Relaxed crystal structures

Nd2S3 (Pnma), relaxed in HSE06+D3:
{"group": "Pnma", "cell": {"a": 10.889, "b": 3.975, "c": 10.49}, "sites": [["Nd", "4c", 0.9905, 0.25, 0.187], ["Nd", "4c", 0.3067, 0.25, 0.9953], ["S", "4c", 0.0459, 0.25, 0.6252], ["S", "4c", 0.2301, 0.25, 0.2973], ["S", "4c", 0.379, 0.25, 0.5554]]}
